Relaxed structures from a DFT study of Sr on Al's site in AlN (P63mc)

They can include metastable forms, forms that only their symmetry keeps from distorting, and reference structures, such as a clean host or a free molecule. Many lattices were held, and may come from another functional. Learned potentials proposed many of the starting structures, and made any amorphous part.

A supercell with the defect (79 Al, 80 N and 1 Sr atoms, charge -1), relaxed in r2SCAN:
160
Lattice="-12.4285 0 0 6.2142 -5.3817 9.9579 -1.5536 13.4542 0" pbc="T T T"
Al -6.212 1.796 0.01
Al -3.105 1.792 0.011
Al -10.875 4.496 0.013
Al -7.771 4.482 0.012
Al -4.653 4.477 0.003
Al -1.557 4.489 0.008
Al -12.429 7.179 0.001
Al -10.877 9.858 0.012
Al -1.552 9.856 0.011
Al -9.317 12.562 0.019
Al -3.11 12.561 0.019
N -6.214 6.781 1.758
N -8.088 10.06 1.766
N -4.34 10.057 1.765
N -10.878 -0.889 1.891
N -4.66 -0.906 1.901
N -7.809 -0.828 1.91
N -1.51 -0.831 1.911
N -9.347 1.795 1.892
N -6.21 1.787 1.905
N -3.097 1.779 1.91
N 0.012 1.819 1.893
N -7.805 4.406 1.906
N -4.619 4.406 1.899
N -10.879 4.498 1.909
N -1.554 4.485 1.907
N -9.311 7.18 1.902
N -3.117 7.177 1.901
N -0.002 7.167 1.905
N -10.936 9.866 1.904
N -1.494 9.862 1.902
Al -10.884 0.895 2.482
Al -7.787 0.932 2.487
Al -4.659 0.889 2.489
Al -1.528 0.925 2.493
Al -9.35 3.566 2.492
Al -6.21 3.578 2.483
Al -3.086 3.56 2.5
Al 0.004 3.6 2.488
Al -7.777 6.193 2.475
Al -4.651 6.192 2.472
Al -10.869 6.285 2.493
Al -1.561 6.279 2.491
Al -9.383 9.003 2.478
Sr -6.215 8.957 2.522
Al -3.046 9 2.477
Al -0.001 8.959 2.502
Al -10.883 11.665 2.476
Al -7.83 11.711 2.48
Al -4.599 11.709 2.478
Al -1.546 11.659 2.476
N -9.321 -1.794 4.386
N -6.218 -1.797 4.396
N -3.105 -1.798 4.393
N 0.001 -1.798 4.384
N -7.77 0.907 4.389
N -4.661 0.891 4.389
N -1.545 0.906 4.396
N 1.548 0.897 4.388
N -9.331 3.587 4.395
N -6.212 3.586 4.387
N -3.1 3.585 4.398
N 0.001 3.594 4.39
N -7.758 6.278 4.388
N -4.67 6.278 4.387
N -1.559 6.28 4.393
N 1.559 6.284 4.395
N -9.314 8.978 4.392
N -3.114 8.976 4.392
N 0 8.967 4.399
N -6.215 8.969 4.881
Al -7.771 -0.89 4.976
Al -4.661 -0.906 4.981
Al -1.549 -0.896 4.973
Al 1.552 -0.902 4.97
Al -9.324 1.792 4.973
Al -6.213 1.793 4.977
Al -3.108 1.788 4.974
Al 0.004 1.803 4.986
Al -7.769 4.482 4.974
Al -4.66 4.483 4.977
Al -1.55 4.486 4.986
Al 1.551 4.489 4.985
Al -9.307 7.184 4.976
Al -3.121 7.182 4.975
Al 0 7.177 4.976
Al -1.554 9.866 4.983
Al 1.553 9.867 4.981
Al -6.214 7.137 5.09
Al -7.798 9.887 5.089
Al -4.631 9.886 5.088
N 0.007 -3.588 6.883
N 3.102 -3.588 6.88
N -7.773 -0.885 6.879
N -4.661 -0.898 6.886
N -1.547 -0.895 6.869
N 1.553 -0.906 6.867
N -6.214 1.793 6.876
N -3.112 1.786 6.862
N 0.004 1.802 6.887
N 3.109 1.789 6.86
N -7.77 4.477 6.869
N -4.659 4.478 6.871
N -1.549 4.484 6.888
N 1.549 4.486 6.887
N -9.311 7.181 6.876
N -3.117 7.181 6.876
N 0 7.183 6.864
N -3.051 -3.553 6.967
N -6.271 -3.55 6.968
N -6.214 7.105 6.97
Al 1.564 0.888 7.449
Al -6.215 8.969 7.369
Al -6.224 -1.77 7.501
Al -3.098 -1.772 7.5
Al 0 -1.794 7.47
Al 3.109 -1.795 7.468
Al -7.771 0.903 7.469
Al -4.662 0.898 7.47
Al -1.56 0.894 7.45
Al -6.214 3.588 7.467
Al -3.113 3.576 7.452
Al 0.001 3.591 7.507
Al 3.112 3.577 7.45
Al -7.782 6.257 7.502
Al -4.647 6.258 7.503
Al -1.554 6.292 7.452
Al 1.554 6.293 7.452
Al -3.089 8.969 7.502
Al 0.001 8.971 7.472
Al 3.089 8.969 7.502
N -4.664 -4.486 9.335
N -1.582 0.878 9.327
N 1.584 0.874 9.326
N -3.132 3.571 9.328
N 3.132 3.569 9.327
N -1.553 6.314 9.329
N 1.554 6.314 9.329
N -1.547 -4.482 9.389
N 1.555 -4.477 9.373
N 4.655 -4.485 9.388
N -6.214 -1.775 9.391
N -3.114 -1.782 9.386
N 0 -1.792 9.371
N 3.115 -1.8 9.365
N -4.664 0.901 9.37
N 4.663 0.897 9.37
N -6.215 3.586 9.36
N 0 3.586 9.431
N -7.782 6.268 9.392
N -4.647 6.27 9.394
Al -6.205 -3.587 9.939
Al -3.121 -3.59 9.94
Al 0.001 1.718 9.919
Al 3.102 1.794 9.95
Al -1.614 4.522 9.924
Al 1.613 4.522 9.924
Al -6.216 7.183 9.941
Al -3.103 1.796 9.95
Al 0 7.175 9.952
